Relaxed surfaces of Ti3SiN2 (P63/mmc)

Miller indices refer to the conventional cell with roughly a = 3.0 Å, c = 17.8 Å. A slab's termination, or an adsorbate's site, needn't be the most stable one. Unless it was free, the lattice is the bulk crystal's, which may come from another functional.

A (10-10) slab (16 N, 8 Si and 24 Ti atoms), relaxed in r2SCAN:
48
Lattice="2.9698 0 0 0 17.7551 0 0 0 27.5595" pbc="T T F"
Si 0 4.439 7.53
Ti 1.485 2.444 8.381
Ti 1.485 6.433 8.381
N 0 1.213 9.022
N 0 7.664 9.022
Ti 1.485 0.106 10.013
Si 1.485 4.439 9.975
Ti 1.485 8.771 10.013
N 0 10.086 10.712
N 0 16.547 10.712
Ti 0 2.441 10.833
Ti 0 6.436 10.833
Ti 1.485 11.204 11.584
Ti 1.485 15.429 11.584
N 1.485 1.24 11.664
N 1.485 7.638 11.664
Si 0 13.316 12.268
Ti 0 0.042 12.539
Si 0 4.439 12.543
Ti 0 8.836 12.539
N 1.485 10.136 13.278
N 1.485 16.497 13.278
Ti 1.485 2.449 13.367
Ti 1.485 6.429 13.367
Ti 0 11.326 14.192
Ti 0 15.306 14.192
N 0 1.259 14.281
N 0 7.619 14.281
Ti 1.485 8.919 15.021
Si 1.485 13.316 15.016
Ti 1.485 17.714 15.021
Si 1.485 4.439 15.291
N 0 10.117 15.895
N 0 16.515 15.895
Ti 0 2.326 15.975
Ti 0 6.551 15.975
Ti 1.485 11.319 16.727
Ti 1.485 15.314 16.727
N 1.485 1.208 16.848
N 1.485 7.67 16.848
Ti 0 8.984 17.546
Ti 0 17.649 17.546
Si 0 13.316 17.584
N 1.485 10.091 18.538
N 1.485 16.542 18.538
Ti 0 11.322 19.179
Ti 0 15.311 19.179
Si 1.485 13.316 20.029

A (20-21) slab (32 N, 16 Si and 48 Ti atoms), relaxed in r2SCAN with the first 49 atoms held:
96
Lattice="2.9698 0 0 1.4849 35.6032 0 0 0 28.4493" pbc="T T F"
N 2.97 16.239 11.644
Si 1.485 30.804 11.839
N 1.485 7.323 11.857
Ti 2.97 19.881 11.907
Ti 1.485 10.964 12.121
Ti 2.97 23.896 12.198
Ti 1.485 35.232 12.16
Ti 1.485 14.979 12.412
Si 2.97 4.056 12.48
N 2.97 27.537 12.462
N 1.485 18.621 12.676
Ti 2.97 8.483 12.801
N 2.97 33.948 12.926
Si 2.97 12.91 13.122
N 1.485 25.031 13.14
Ti 1.485 1.986 13.19
Ti 2.97 17.337 13.442
Ti 1.485 28.673 13.404
Ti 1.485 6.001 13.481
N 1.485 9.643 13.745
Ti 1.485 32.688 13.695
Si 2.97 21.764 13.763
N 2.97 0.727 13.958
Ti 2.97 26.192 14.084
N 1.485 16.053 14.209
N 2.97 7.137 14.423
Si 2.97 30.619 14.404
Ti 1.485 19.695 14.473
Ti 2.97 10.779 14.686
Ti 2.97 35.046 14.725
Ti 1.485 23.71 14.763
Si 1.485 3.87 15.046
Ti 2.97 14.794 14.977
N 1.485 27.352 15.027
N 2.97 18.435 15.241
Ti 1.485 8.297 15.366
N 1.485 33.762 15.491
Si 1.485 12.724 15.687
N 2.97 24.846 15.705
Ti 2.97 1.8 15.755
Ti 2.97 5.815 16.046
Ti 1.485 17.151 16.007
Ti 2.97 28.487 15.969
N 2.97 9.457 16.31
Si 1.485 21.579 16.328
Ti 2.97 32.502 16.26
N 1.485 0.541 16.524
Ti 1.485 26.006 16.649
N 2.97 15.867 16.774
Si 2.97 4.422 7.552
Ti 1.485 2.345 8.229
Ti 1.485 6.373 8.525
N 2.97 1.059 8.767
Si 2.97 22.13 8.81
N 2.97 7.569 9.25
Ti 1.485 20.048 9.487
Ti 2.97 35.475 9.665
Ti 1.485 24.094 9.789
Si 1.485 4.24 9.963
N 2.97 18.76 10.042
Ti 1.485 8.615 10.318
N 1.485 34.103 10.303
N 2.97 25.283 10.522
Ti 2.97 2.166 10.656
Ti 2.97 6.193 10.951
Ti 1.485 17.587 10.967
N 2.97 9.886 11.138
Ti 2.97 32.954 11.145
Si 1.485 21.951 11.21
N 1.485 0.895 11.383
Ti 1.485 26.327 11.604
N 1.485 6.893 17.029
Ti 2.97 19.443 17.022
Si 1.485 30.43 16.977
Ti 1.485 10.586 17.217
Ti 1.485 34.784 17.208
Ti 2.97 23.601 17.326
Ti 1.485 14.609 17.509
N 2.97 27.181 17.585
Ti 2.97 8.164 17.849
N 1.485 18.273 17.86
N 2.97 33.605 18.135
Si 2.97 12.536 18.205
N 1.485 24.625 18.308
Ti 2.97 16.901 18.492
Ti 1.485 28.352 18.504
Ti 1.485 32.323 18.683
N 1.485 9.21 18.918
Ti 2.97 25.905 19.127
N 1.485 15.715 19.397
Ti 2.97 10.406 19.644
Si 2.97 30.318 19.801
Ti 2.97 14.428 19.939
N 1.485 26.959 20.195
Si 1.485 12.355 20.622
Ti 2.97 28.072 20.913

A (10-11) slab (20 N, 10 Si and 30 Ti atoms), relaxed in r2SCAN with the first 33 atoms held:
60
Lattice="2.9698 0 0 1.4849 17.9404 0 0 0 30.1076" pbc="T T F"
N 2.97 9.507 11.556
Ti 1.485 17.203 11.804
N 1.485 6.959 12.053
Si 2.97 3.656 12.441
N 2.97 15.867 12.477
Ti 1.485 10.572 12.576
Ti 1.485 1.541 13.001
Ti 2.97 8.048 13.077
Ti 1.485 14.556 13.153
Ti 1.485 5.525 13.578
N 2.97 0.229 13.677
Si 2.97 12.441 13.713
N 1.485 9.138 14.101
Ti 2.97 16.834 14.35
N 2.97 6.59 14.598
Si 1.485 3.287 14.986
N 1.485 15.499 15.022
Ti 2.97 10.204 15.122
Ti 2.97 1.172 15.546
Ti 1.485 7.68 15.622
Ti 2.97 14.188 15.699
Ti 2.97 5.156 16.123
N 2.97 17.801 16.222
Si 1.485 12.073 16.259
N 2.97 8.77 16.646
Ti 1.485 16.466 16.895
N 1.485 6.221 17.144
Si 2.97 2.918 17.531
N 2.97 15.13 17.568
Ti 1.485 9.835 17.667
Ti 1.485 0.803 18.091
Ti 2.97 7.311 18.168
Ti 1.485 13.819 18.244
Si 2.97 4.381 7.546
Ti 1.486 2.258 8.074
N 2.97 0.944 8.521
Ti 1.485 6.258 8.665
Ti 2.97 17.637 9.334
N 2.97 7.389 9.475
Si 1.485 4.022 9.93
N 1.485 16.222 9.864
Ti 2.97 1.911 10.496
Ti 1.485 8.36 10.615
Ti 2.97 15.023 10.613
N 1.485 0.59 11.126
Ti 2.97 5.884 11.074
Si 1.486 12.825 11.104
Ti 1.485 4.864 18.679
Si 2.97 11.701 18.816
N 1.485 17.473 18.821
N 1.485 8.413 19.189
Ti 2.97 16.047 19.359
N 2.97 5.816 19.728
Ti 2.97 9.517 20.18
N 1.485 14.79 20.192
Ti 1.485 7.029 20.633
Ti 2.969 13.475 20.648
Si 1.484 11.389 21.614
N 2.97 8.011 21.775
Ti 1.486 9.068 22.565

A (10-12) slab (20 N, 10 Si and 30 Ti atoms), relaxed in r2SCAN:
60
Lattice="2.9698 0 0 0 18.4852 0 0 0 29.2251" pbc="T T F"
Ti 1.485 5.86 7.493
Si 1.485 3.475 8.129
N 0 6.766 8.434
Ti 0 1.362 8.912
N 1.485 0.007 9.179
Ti 1.485 7.581 9.689
Ti 0 17.148 9.8
Ti 0 5.083 9.85
N 1.485 15.655 10.117
N 0 8.652 10.711
Ti 0 14.365 10.663
Si 1.485 12.098 10.855
Si 0 2.803 10.997
N 1.485 6.058 10.976
Ti 1.485 0.653 11.274
Ti 1.485 9.576 11.748
N 0 17.765 11.718
Ti 0 7.03 12.148
Ti 1.485 16.365 12.2
Ti 1.485 4.507 12.35
N 0 14.947 12.597
Ti 1.485 13.571 13.117
N 1.485 8.039 13.215
Si 0 11.383 13.152
Si 1.485 2.126 13.45
N 0 5.395 13.506
Ti 0 18.456 13.702
N 1.485 17.058 14.168
Ti 0 8.96 14.368
Ti 1.485 6.38 14.613
Ti 0 15.623 14.613
Ti 0 3.8 14.857
N 1.485 14.187 15.057
Ti 0 12.789 15.523
N 0 7.364 15.719
Si 1.485 10.633 15.775
N 1.485 4.72 16.01
Si 0 1.377 16.073
Ti 1.485 17.674 16.108
N 0 16.298 16.628
Ti 1.485 8.253 16.875
Ti 1.485 14.88 17.025
Ti 0 5.729 17.077
Ti 1.485 3.184 17.477
N 0 13.48 17.508
Ti 1.485 12.106 17.951
N 1.485 6.702 18.25
Si 0 9.956 18.228
Si 1.485 0.661 18.371
N 0 4.108 18.515
Ti 0 16.88 18.562
N 1.485 15.59 19.108
Ti 0 7.676 19.375
Ti 0 14.097 19.425
Ti 1.485 5.179 19.536
N 1.485 12.752 20.046
Ti 0 11.398 20.313
N 0 5.994 20.791
Si 1.485 9.284 21.096
Ti 1.485 6.9 21.732
